Relaxed structures from a DFT study of As substituting for Si at the coincidence interface of C54 TiSi2(001) with Ti-terminated TiN(111)

They can include metastable forms and reference structures, such as a clean host or a free molecule. Learned potentials proposed many of the starting structures, and made any amorphous part.

A periodic cell (AsN57Si83Ti118), relaxed in r2SCAN with the first 59 atoms held:
259
Lattice="11.873 4.1324 0 2.3153 12.3972 0 -0.4881 -0.3071 22.7451" pbc="T T T"
N 1.489 0.721 18.71
N 5.993 2.881 18.668
N 3.136 3.07 18.7
N 7.623 5.269 18.695
N 4.684 5.479 18.718
N 9.222 7.666 18.739
N 3.45 8.088 18.72
N 10.833 10.036 18.676
N 7.937 10.29 18.726
N 2.166 10.709 18.737
N 12.441 12.46 18.709
N 9.554 12.662 18.678
N 6.671 12.865 18.701
N 11.152 15.067 18.676
N 10.489 5.062 18.759
N 1.853 5.725 18.753
N 12.097 7.457 18.769
N 6.315 7.886 18.763
N 5.061 10.464 18.775
Ti 6.109 4.567 19.762
Ti 10.93 11.698 19.77
Ti 0.026 -0.016 19.913
Ti 4.564 2.109 19.883
Ti 1.655 2.391 19.912
Ti 8.968 4.285 19.94
Ti 7.717 6.919 19.888
Ti 4.81 7.104 19.927
Ti 12.232 9.164 19.925
Ti 9.324 9.356 19.869
Ti 3.497 9.743 19.923
Ti 8.077 11.992 19.931
Ti 5.141 12.143 19.874
Ti 12.467 14.15 19.894
Ti 9.672 14.332 19.906
Ti 3.227 4.673 19.955
Ti 10.572 6.721 20.025
Ti 1.941 7.447 19.95
Ti 6.492 9.552 20.028
Si 1.203 1.204 22.134
Si 3.486 2.709 22.093
Si 8.522 5.519 22.101
Si 6.182 6.657 22.086
Si 1.659 9.376 22.079
Si 10.833 9.557 22.088
Si 8.543 10.79 22.101
Si 3.856 11.013 22.117
Si 8.488 13.602 22.071
Si 10.798 15.091 22.109
Si 3.765 5.577 22.229
Si 1.316 6.602 22.236
Ti 6.071 3.892 22.257
Ti 1.279 3.96 22.319
Ti 10.782 3.991 22.339
Ti 3.899 8.213 22.34
Ti 8.494 8.15 22.325
Ti 6.212 12.269 22.303
Ti 10.915 12.4 22.256
Si 10.831 6.714 22.496
Si 6.184 9.599 22.482
Ti 5.417 2.255 1.524
Ti 12.553 14.65 1.531
Si 3.074 3.666 1.628
Si 7.855 3.654 1.592
Si 5.362 4.997 1.604
Ti 7.798 6.379 1.618
Si 3.03 9.102 1.636
Ti 10.178 10.514 1.601
Si 3.061 11.892 1.624
Si 7.841 11.865 1.648
Si 12.604 11.912 1.597
Si 5.346 13.266 1.594
Si 10.11 13.26 1.576
Ti 0.705 2.224 1.718
Si 10.125 5.025 1.688
Ti 3.044 6.381 1.681
Si 5.476 7.764 1.704
Si 10.169 7.771 1.723
Si 7.801 9.112 1.713
Si 12.495 9.118 1.68
Ti 5.388 10.537 1.7
Si 5.478 3.628 3.74
Si 10.204 11.932 3.734
Si 7.72 13.273 3.726
Si 12.477 13.279 3.734
Ti 10.135 14.651 3.748
Si 0.646 0.825 3.816
Ti 3.054 2.251 3.753
Si 0.712 3.647 3.796
Si 10.232 3.632 3.77
Si 3.022 4.987 3.787
Si 7.76 4.968 3.783
Ti 5.427 6.354 3.794
Ti 10.178 6.37 3.833
Si 7.832 7.748 3.809
Si 3.075 7.771 3.788
Si 5.39 9.12 3.801
Si 10.143 9.148 3.788
Ti 3.023 10.517 3.78
Ti 7.794 10.523 3.798
Ti 12.545 10.539 3.766
Si 5.435 11.938 3.794
Si 4.31 1.604 5.868
Si 1.836 2.892 5.898
Si 6.593 2.937 5.917
Ti 4.244 4.316 5.91
Ti 9.002 4.312 5.938
Si 1.879 5.71 5.89
Si 6.66 5.685 5.947
Si 4.199 7.062 5.897
Ti 6.599 8.426 5.918
Ti 11.352 8.443 5.896
Ti 1.843 8.485 5.885
Si 9.003 9.816 5.905
Si 4.248 9.85 5.901
Si 6.556 11.187 5.894
Si 11.316 11.235 5.864
Ti 4.214 12.583 5.938
Ti 8.964 12.594 5.856
Si 11.38 13.997 5.904
Si 13.661 15.338 5.947
Si 11.424 5.686 5.957
Si 8.934 7.032 5.952
Si 11.307 9.875 7.949
Ti 1.872 4.289 8.004
Si 11.253 7.05 8.012
Si 1.799 7.095 7.96
Ti 4.223 8.457 8.005
Si 6.64 9.844 8.008
Si 8.96 11.194 7.971
Ti 6.57 12.608 7.974
Si 9.026 13.941 7.998
Si 1.923 1.562 8.111
Si 4.219 2.933 8.059
Si 4.223 5.729 8.058
Si 9.02 5.701 8.113
Si 6.531 7.055 8.08
Ti 8.956 8.447 8.089
Si 1.908 9.842 8.081
Si 4.193 11.171 8.064
Ti 11.345 12.583 8.072
Si 11.285 15.307 8.096
Ti 6.589 4.316 8.159
Ti 11.404 4.312 8.161
Si 7.816 11.923 9.944
As 12.476 9.076 9.991
Ti 0.558 2.327 10.126
Ti 5.565 2.252 10.094
Ti 2.844 6.309 10.087
Ti 10.176 10.487 10.114
Ti 5.493 10.557 10.12
Ti 7.68 6.217 10.172
Si 5.456 7.912 10.188
Si 3.029 8.952 10.212
Ti 12.608 14.809 10.176
Si 3.046 3.432 10.336
Si 7.864 3.546 10.327
Si 3.305 11.852 10.344
Si 10.105 13.119 10.345
Si 5.607 13.284 10.309
Si 10.168 5.08 10.363
Si 5.099 5.175 10.366
Si 9.934 7.8 10.358
Si 7.8 9.124 10.351
Si 12.47 12.114 10.387
Ti 12.184 9.114 12.434
Ti 8.093 11.942 12.413
Ti 4.452 2.146 12.526
Ti 8.992 4.325 12.528
Ti 6.198 4.514 12.537
Ti 3.293 4.781 12.513
Ti 10.59 6.676 12.509
Ti 4.851 7.083 12.484
Ti 1.982 7.427 12.518
Ti 6.428 9.502 12.52
Ti 3.562 9.857 12.488
Ti 5.137 12.136 12.532
Ti 9.693 14.376 12.501
Ti -0.088 0.026 12.555
Ti 1.651 2.379 12.563
Ti 7.746 6.972 12.649
Ti 9.339 9.311 12.575
Ti 10.947 11.741 12.558
Ti 12.553 14.091 12.666
N 2.987 1.41 13.729
N 0.12 1.664 13.737
N 4.627 3.821 13.698
N 1.734 4.061 13.668
N 6.229 6.205 13.721
N 3.343 6.441 13.715
N 10.731 8.376 13.713
N 4.937 8.804 13.684
N 2.106 9.052 13.72
N 12.35 10.776 13.683
N 9.44 10.998 13.704
N 6.568 11.205 13.671
N 3.653 11.459 13.738
N 11.041 13.393 13.743
N 8.176 13.601 13.683
N 7.511 3.598 13.758
N 9.112 6 13.752
N 7.831 8.626 13.759
N 12.671 15.78 13.766
Ti 5.98 2.875 14.917
Ti 3.108 3.094 14.94
Ti 4.733 5.489 14.933
Ti 1.843 5.7 14.911
Ti 12.105 7.456 14.93
Ti 3.455 8.105 14.936
Ti 10.847 10.06 14.918
Ti 7.938 10.276 14.933
Ti 5.065 10.482 14.928
Ti 9.559 12.664 14.918
Ti 6.676 12.868 14.912
Ti 1.491 0.704 14.952
Ti 10.48 5.06 14.965
Ti 7.605 5.273 14.957
Ti 9.224 7.679 14.975
Ti 6.329 7.884 14.961
Ti 2.198 10.705 14.967
Ti 12.458 12.444 14.953
Ti 11.175 15.057 14.968
N -0.008 -0.011 16.24
N 4.485 2.144 16.198
N 1.606 2.38 16.224
N 8.992 4.339 16.23
N 6.097 4.546 16.205
N 3.217 4.767 16.207
N 10.612 6.724 16.234
N 7.724 6.945 16.234
N 4.832 7.157 16.221
N 1.962 7.372 16.215
N 12.221 9.117 16.21
N 9.332 9.33 16.22
N 6.444 9.544 16.229
N 3.576 9.763 16.231
N 10.941 11.719 16.203
N 8.052 11.938 16.205
N 5.186 12.15 16.216
N 12.568 14.118 16.23
N 9.672 14.325 16.205
Ti 2.984 1.427 17.488
Ti 0.115 1.661 17.528
Ti 7.49 3.607 17.466
Ti 4.592 3.825 17.469
Ti 1.725 4.047 17.513
Ti 9.105 5.998 17.521
Ti 6.207 6.22 17.485
Ti 3.34 6.424 17.503
Ti 10.727 8.386 17.507
Ti 7.817 8.602 17.526
Ti 4.952 8.829 17.531
Ti 2.059 9.042 17.501
Ti 12.336 10.778 17.474
Ti 9.439 10.982 17.463
Ti 6.561 11.204 17.511
Ti 3.684 11.435 17.499
Ti 11.061 13.392 17.474
Ti 8.184 13.603 17.472
Ti 12.685 15.79 17.52

A periodic cell (AsN57Si83Ti118), relaxed in r2SCAN with the first 59 atoms held:
259
Lattice="11.873 4.1324 0 2.3153 12.3972 0 -0.4881 -0.3071 22.7451" pbc="T T T"
N 1.489 0.721 18.71
N 5.993 2.881 18.668
N 3.136 3.07 18.7
N 7.623 5.269 18.695
N 4.684 5.479 18.718
N 9.222 7.666 18.739
N 3.45 8.088 18.72
N 10.833 10.036 18.676
N 7.937 10.29 18.726
N 2.166 10.709 18.737
N 12.441 12.46 18.709
N 9.554 12.662 18.678
N 6.671 12.865 18.701
N 11.152 15.067 18.676
N 10.489 5.062 18.759
N 1.853 5.725 18.753
N 12.097 7.457 18.769
N 6.315 7.886 18.763
N 5.061 10.464 18.775
Ti 6.109 4.567 19.762
Ti 10.93 11.698 19.77
Ti 0.026 -0.016 19.913
Ti 4.564 2.109 19.883
Ti 1.655 2.391 19.912
Ti 8.968 4.285 19.94
Ti 7.717 6.919 19.888
Ti 4.81 7.104 19.927
Ti 12.232 9.164 19.925
Ti 9.324 9.356 19.869
Ti 3.497 9.743 19.923
Ti 8.077 11.992 19.931
Ti 5.141 12.143 19.874
Ti 12.467 14.15 19.894
Ti 9.672 14.332 19.906
Ti 3.227 4.673 19.955
Ti 10.572 6.721 20.025
Ti 1.941 7.447 19.95
Ti 6.492 9.552 20.028
Si 1.203 1.204 22.134
Si 3.486 2.709 22.093
Si 8.522 5.519 22.101
Si 6.182 6.657 22.086
Si 1.659 9.376 22.079
Si 10.833 9.557 22.088
Si 8.543 10.79 22.101
Si 3.856 11.013 22.117
Si 8.488 13.602 22.071
Si 10.798 15.091 22.109
Si 3.765 5.577 22.229
Si 1.316 6.602 22.236
Ti 6.071 3.892 22.257
Ti 1.279 3.96 22.319
Ti 10.782 3.991 22.339
Ti 3.899 8.213 22.34
Ti 8.494 8.15 22.325
Ti 6.212 12.269 22.303
Ti 10.915 12.4 22.256
Si 10.831 6.714 22.496
Si 6.184 9.599 22.482
Ti 5.42 2.256 1.523
Ti 12.555 14.649 1.532
Si 3.077 3.667 1.626
Si 7.858 3.654 1.59
Si 5.366 5 1.605
Ti 7.802 6.38 1.618
Si 3.032 9.103 1.637
Ti 10.181 10.516 1.599
Si 3.063 11.892 1.624
Si 7.844 11.867 1.647
Si 12.607 11.913 1.597
Si 5.349 13.266 1.594
Si 10.112 13.258 1.578
Ti 0.708 2.224 1.717
Si 10.128 5.027 1.686
Ti 3.048 6.383 1.682
Si 5.48 7.765 1.705
Si 10.171 7.773 1.722
Si 7.804 9.113 1.713
Si 12.499 9.121 1.68
Ti 5.391 10.537 1.702
Si 5.487 3.629 3.737
Si 10.214 11.932 3.733
Si 7.726 13.273 3.724
Si 12.488 13.279 3.741
Ti 10.144 14.652 3.747
Si 0.655 0.828 3.818
Ti 3.064 2.252 3.75
Si 0.721 3.648 3.792
Si 10.24 3.633 3.765
Si 3.033 4.987 3.784
Si 7.771 4.969 3.782
Ti 5.435 6.355 3.798
Ti 10.188 6.372 3.829
Si 7.837 7.749 3.809
Si 3.084 7.773 3.793
Si 5.399 9.119 3.806
Si 10.15 9.151 3.783
Ti 3.037 10.515 3.782
Ti 7.8 10.524 3.796
Ti 12.552 10.541 3.769
Si 5.444 11.941 3.795
Si 4.318 1.61 5.869
Si 1.845 2.894 5.893
Si 6.603 2.936 5.915
Ti 4.256 4.318 5.908
Ti 9.017 4.312 5.935
Si 1.892 5.704 5.882
Si 6.675 5.679 5.943
Si 8.947 7.034 5.949
Si 4.207 7.064 5.911
Ti 6.611 8.424 5.925
Ti 11.357 8.443 5.886
Ti 1.853 8.476 5.895
Si 4.259 9.84 5.913
Si 9.01 9.814 5.898
Si 6.567 11.186 5.895
Si 11.319 11.22 5.875
Ti 4.222 12.579 5.941
Ti 8.973 12.595 5.852
Si 11.388 13.997 5.904
Si 13.675 15.348 5.934
Si 11.432 5.695 5.957
Ti 1.894 4.292 7.989
Si 1.786 7.037 7.972
Si 11.312 7.102 8.029
Ti 4.252 8.449 8.044
Si 1.882 9.866 8.033
Si 6.658 9.852 8.01
Si 11.345 9.856 7.967
Si 8.986 11.195 7.956
Ti 6.583 12.611 7.97
Si 9.036 13.942 7.996
Si 1.946 1.575 8.093
Si 4.229 2.943 8.068
Si 4.255 5.728 8.062
Si 9.059 5.703 8.094
Si 6.565 7.025 8.078
Ti 8.977 8.45 8.087
Si 4.193 11.168 8.069
Ti 11.359 12.588 8.071
Si 11.297 15.312 8.105
Ti 6.611 4.313 8.156
Ti 11.428 4.318 8.154
Si 12.47 9.08 9.941
Si 7.84 11.919 9.931
Ti 0.577 2.302 10.125
Ti 5.581 2.266 10.097
Ti 2.877 6.298 10.093
Ti 5.496 10.547 10.124
Ti 10.162 10.506 10.108
Ti 7.805 6.243 10.168
Si 5.7 7.902 10.231
Ti 12.626 14.748 10.174
Si 2.947 3.514 10.318
Si 7.872 3.563 10.328
Si 10.133 7.882 10.335
As 3.115 8.908 10.287
Si 12.438 11.936 10.347
Si 3.401 12.05 10.332
Si 10.146 13.131 10.341
Si 5.66 13.309 10.316
Si 10.209 5.037 10.364
Si 5.144 5.168 10.358
Si 7.876 9.148 10.368
Ti 12.169 9.112 12.4
Ti 8.087 11.942 12.408
Ti -0.085 0.018 12.548
Ti 4.449 2.147 12.523
Ti 8.993 4.333 12.527
Ti 6.194 4.51 12.544
Ti 3.292 4.791 12.51
Ti 10.584 6.67 12.503
Ti 4.846 7.094 12.482
Ti 1.978 7.42 12.515
Ti 6.431 9.505 12.529
Ti 3.554 9.861 12.516
Ti 5.142 12.136 12.537
Ti 9.693 14.376 12.496
Ti 1.647 2.381 12.559
Ti 9.34 9.309 12.576
Ti 10.943 11.743 12.556
Ti 7.723 6.971 12.65
Ti 12.547 14.099 12.685
N 2.985 1.412 13.728
N 0.117 1.661 13.729
N 4.623 3.822 13.696
N 1.73 4.064 13.656
N 6.218 6.205 13.719
N 3.339 6.442 13.719
N 10.727 8.371 13.709
N 4.935 8.807 13.692
N 2.102 9.049 13.724
N 12.347 10.775 13.675
N 9.438 10.998 13.701
N 6.568 11.207 13.678
N 3.656 11.464 13.746
N 11.035 13.393 13.746
N 8.174 13.601 13.679
N 7.513 3.597 13.758
N 9.104 6.003 13.753
N 7.829 8.626 13.762
N 12.668 15.783 13.769
Ti 5.977 2.875 14.915
Ti 3.107 3.096 14.937
Ti 4.731 5.489 14.934
Ti 1.837 5.698 14.906
Ti 12.102 7.456 14.924
Ti 3.449 8.106 14.941
Ti 10.846 10.058 14.912
Ti 7.936 10.277 14.934
Ti 5.065 10.485 14.934
Ti 9.558 12.664 14.917
Ti 6.674 12.871 14.912
Ti 1.489 0.708 14.952
Ti 10.478 5.06 14.963
Ti 7.6 5.273 14.958
Ti 9.222 7.679 14.972
Ti 6.326 7.882 14.967
Ti 2.196 10.707 14.972
Ti 12.455 12.444 14.952
Ti 11.169 15.056 14.972
N -0.01 -0.009 16.24
N 4.483 2.146 16.197
N 1.605 2.381 16.222
N 8.991 4.34 16.23
N 6.095 4.546 16.206
N 3.213 4.767 16.205
N 10.611 6.725 16.232
N 7.721 6.945 16.234
N 4.829 7.157 16.224
N 1.959 7.371 16.214
N 12.219 9.115 16.207
N 9.332 9.33 16.219
N 6.444 9.545 16.232
N 3.575 9.763 16.234
N 10.94 11.717 16.202
N 8.051 11.938 16.206
N 5.185 12.152 16.217
N 12.566 14.118 16.231
N 9.669 14.325 16.206
Ti 2.984 1.428 17.488
Ti 0.115 1.661 17.527
Ti 7.489 3.608 17.466
Ti 4.591 3.825 17.468
Ti 1.724 4.047 17.512
Ti 9.104 5.999 17.52
Ti 6.207 6.22 17.487
Ti 3.338 6.423 17.503
Ti 10.727 8.387 17.506
Ti 7.817 8.602 17.526
Ti 4.951 8.829 17.532
Ti 2.058 9.042 17.503
Ti 12.335 10.778 17.472
Ti 9.439 10.982 17.462
Ti 6.561 11.205 17.512
Ti 3.683 11.435 17.499
Ti 11.06 13.392 17.474
Ti 8.184 13.603 17.471
Ti 12.684 15.791 17.521

A slab (AsN57Si83Ti118, net moment 8.5 μB), relaxed in r2SCAN with the first 59 atoms held:
259
Lattice="11.873 4.1324 0 2.3153 12.3972 0 0 0 33.44" pbc="T T F"
N 5.993 2.881 12.629
N 10.833 10.036 12.637
N 9.554 12.662 12.638
N 11.152 15.067 12.637
N 1.489 0.721 12.671
N 3.136 3.07 12.661
N 10.489 5.062 12.72
N 7.623 5.269 12.656
N 4.684 5.479 12.679
N 1.853 5.725 12.714
N 12.097 7.457 12.729
N 9.222 7.666 12.7
N 6.315 7.886 12.724
N 3.45 8.088 12.681
N 7.937 10.29 12.687
N 5.061 10.464 12.736
N 2.166 10.709 12.698
N 12.441 12.46 12.67
N 6.671 12.865 12.661
Ti 6.109 4.567 13.722
Ti 10.93 11.698 13.731
Ti 4.564 2.109 13.843
Ti 7.717 6.919 13.849
Ti 9.324 9.356 13.83
Ti 5.141 12.143 13.834
Ti 1.655 2.391 13.873
Ti 8.968 4.285 13.901
Ti 3.227 4.673 13.916
Ti 4.81 7.104 13.888
Ti 1.941 7.447 13.91
Ti 12.232 9.164 13.885
Ti 3.497 9.743 13.884
Ti 8.077 11.992 13.892
Ti 2.341 12.381 13.874
Ti 12.467 14.15 13.855
Ti 9.672 14.332 13.866
Ti 10.572 6.721 13.986
Ti 6.492 9.552 13.988
Si 6.182 6.657 16.047
Si 10.833 9.557 16.049
Si 13.532 13.508 16.039
Si 8.488 13.602 16.032
Si 1.203 1.204 16.094
Si 3.486 2.709 16.054
Si 8.522 5.519 16.061
Si 8.543 10.79 16.062
Si 3.856 11.013 16.078
Si 10.798 15.091 16.07
Ti 6.071 3.892 16.218
Si 3.765 5.577 16.19
Si 1.316 6.602 16.196
Ti 10.915 12.4 16.217
Ti 1.279 3.96 16.28
Ti 10.782 3.991 16.3
Ti 3.899 8.213 16.301
Ti 8.494 8.15 16.286
Ti 6.212 12.269 16.264
Si 6.184 9.599 16.443
Si 10.831 6.714 16.457
As 2.106 5.839 4.572
Ti 4.49 2.152 6.516
Ti 1.61 2.37 6.509
Ti 8.991 4.335 6.502
Ti 6.106 4.546 6.504
Ti 3.223 4.753 6.505
Ti 10.603 6.723 6.513
Ti 7.716 6.943 6.513
Ti 4.821 7.151 6.486
Ti 1.948 7.387 6.509
Ti 12.225 9.12 6.484
Ti 9.336 9.328 6.511
Ti 6.451 9.542 6.512
Ti 3.57 9.772 6.518
Ti 10.949 11.726 6.5
Ti 8.069 11.94 6.501
Ti 5.188 12.157 6.511
Ti 2.314 12.381 6.512
Ti 12.568 14.125 6.515
Ti 9.687 14.332 6.503
N 2.987 1.428 7.672
N 7.488 3.606 7.663
N 4.625 3.809 7.673
N 1.718 4.039 7.663
N 11.986 5.783 7.675
N 9.103 6.001 7.672
N 6.212 6.219 7.663
N 3.335 6.435 7.678
N 10.709 8.383 7.666
N 7.834 8.603 7.675
N 4.952 8.816 7.668
N 2.078 9.071 7.684
N 12.327 10.78 7.661
N 9.451 10.995 7.664
N 6.569 11.21 7.668
N 3.692 11.436 7.681
N 11.066 13.392 7.667
N 8.185 13.605 7.668
N 12.686 15.792 7.673
Ti 1.489 0.708 8.905
Ti 5.988 2.878 8.887
Ti 3.104 3.098 8.9
Ti 10.482 5.06 8.911
Ti 7.602 5.276 8.891
Ti 4.725 5.485 8.894
Ti 1.839 5.705 8.895
Ti 12.096 7.451 8.905
Ti 9.219 7.666 8.907
Ti 6.329 7.88 8.906
Ti 3.456 8.109 8.913
Ti 10.833 10.05 8.892
Ti 7.945 10.27 8.902
Ti 5.071 10.487 8.907
Ti 2.189 10.715 8.906
Ti 12.448 12.451 8.893
Ti 9.566 12.661 8.886
Ti 6.681 12.875 8.897
Ti 11.186 15.064 8.896
N 4.486 2.149 10.165
N 1.604 2.377 10.186
N 8.988 4.337 10.174
N 6.101 4.552 10.161
N 3.214 4.766 10.176
N 10.603 6.722 10.19
N 7.721 6.94 10.184
N 4.828 7.159 10.181
N 1.955 7.378 10.178
N 12.215 9.11 10.183
N 9.331 9.32 10.182
N 6.448 9.541 10.193
N 3.571 9.767 10.192
N 10.949 11.718 10.164
N 8.058 11.935 10.171
N 5.184 12.152 10.183
N 12.566 14.126 10.175
N 9.681 14.33 10.159
N 14.179 16.519 10.192
Ti 7.493 3.61 11.426
Ti 4.593 3.826 11.433
Ti 6.207 6.225 11.442
Ti 12.336 10.777 11.442
Ti 9.439 10.983 11.429
Ti 11.063 13.396 11.428
Ti 8.187 13.604 11.438
Ti 2.983 1.428 11.451
Ti 1.724 4.044 11.48
Ti 11.986 5.789 11.487
Ti 9.106 5.997 11.474
Ti 3.337 6.426 11.47
Ti 10.722 8.378 11.473
Ti 7.819 8.6 11.483
Ti 4.952 8.828 11.497
Ti 2.056 9.044 11.459
Ti 6.563 11.203 11.479
Ti 3.681 11.436 11.461
Ti 12.684 15.792 11.475
Ti 4.929 1.938 18.234
Ti 12.067 14.338 18.24
Si 7.365 3.339 18.288
Si 2.591 3.354 18.34
Si 4.875 4.688 18.304
Ti 7.313 6.075 18.314
Si 2.537 8.793 18.341
Ti 9.694 10.209 18.314
Si 2.576 11.589 18.329
Si 12.12 11.6 18.314
Si 9.618 12.94 18.293
Si 4.855 12.962 18.306
Si 9.641 4.722 18.382
Ti 2.561 6.075 18.393
Ti 12.091 6.055 18.425
Si 4.996 7.461 18.4
Si 9.687 7.474 18.43
Si 7.316 8.816 18.422
Si 12.011 8.817 18.398
Ti 4.9 10.23 18.408
Si 7.357 11.559 18.362
Si 4.987 3.319 20.426
Si 7.274 4.664 20.449
Si 7.243 12.959 20.444
Ti 9.661 14.336 20.438
Si 12.069 15.715 20.448
Si 0.163 0.522 20.515
Ti 2.572 1.941 20.485
Si 2.527 4.681 20.504
Ti 4.927 6.056 20.486
Ti 9.69 6.066 20.526
Si 7.333 7.445 20.501
Si 2.59 7.47 20.509
Si 12.093 7.477 20.514
Si 4.899 8.808 20.506
Si 9.656 8.842 20.512
Ti 2.553 10.203 20.487
Ti 7.307 10.217 20.521
Ti 12.06 10.23 20.502
Si 4.959 11.628 20.506
Si 9.733 11.618 20.469
Si 12.006 12.959 20.451
Si 6.117 2.61 22.549
Si 1.361 2.633 22.638
Ti 3.775 4.003 22.601
Ti 8.512 4.005 22.577
Si 1.407 5.386 22.631
Si 6.168 5.402 22.568
Si 10.934 5.401 22.637
Si 3.71 6.747 22.632
Si 8.478 6.772 22.627
Ti 6.122 8.145 22.617
Ti 10.877 8.143 22.626
Si 3.762 9.514 22.628
Si 8.525 9.524 22.631
Si 6.062 10.89 22.624
Si 10.824 10.867 22.65
Ti 3.721 12.271 22.624
Ti 8.472 12.265 22.593
Ti 13.219 12.268 22.625
Si 6.124 13.649 22.605
Si 10.878 13.66 22.596
Si 13.183 15.027 22.598
Si 1.409 1.264 24.742
Si 3.723 2.63 24.738
Ti 6.13 4.002 24.673
Si 8.513 5.398 24.706
Si 6.119 6.734 24.718
Si 6.144 9.527 24.744
Si 3.704 10.879 24.745
Si 8.521 10.874 24.739
Si 8.482 13.675 24.703
Si 13.244 13.694 24.721
Si 10.781 15.044 24.722
Ti 1.375 4.014 24.809
Ti 10.888 4.004 24.779
Si 3.8 5.371 24.758
Si 1.345 6.73 24.788
Si 10.856 6.776 24.789
Ti 3.735 8.141 24.812
Ti 8.496 8.133 24.795
Si 10.926 9.506 24.779
Ti 6.117 12.264 24.796
Ti 10.874 12.305 24.801
Ti 4.926 1.906 26.849
Si 9.584 4.825 26.806
Si 5.069 7.356 26.844
Si 4.795 13.008 26.844
Si 9.53 13.091 26.838
Ti 11.988 14.395 26.822
Si 2.689 3.324 26.857
Si 7.296 3.364 26.855
Si 5.003 4.609 26.871
Ti 12.087 6.032 26.868
Ti 2.662 6.117 26.871
Ti 7.328 6.071 26.858
Si 9.918 7.525 26.895
Si 7.157 8.844 26.862
Si 2.303 8.888 26.859
Ti 4.926 10.21 26.859
Ti 9.772 10.199 26.86
Si 12.177 11.419 26.909
Si 7.498 11.491 26.874
Si 2.67 11.551 26.873
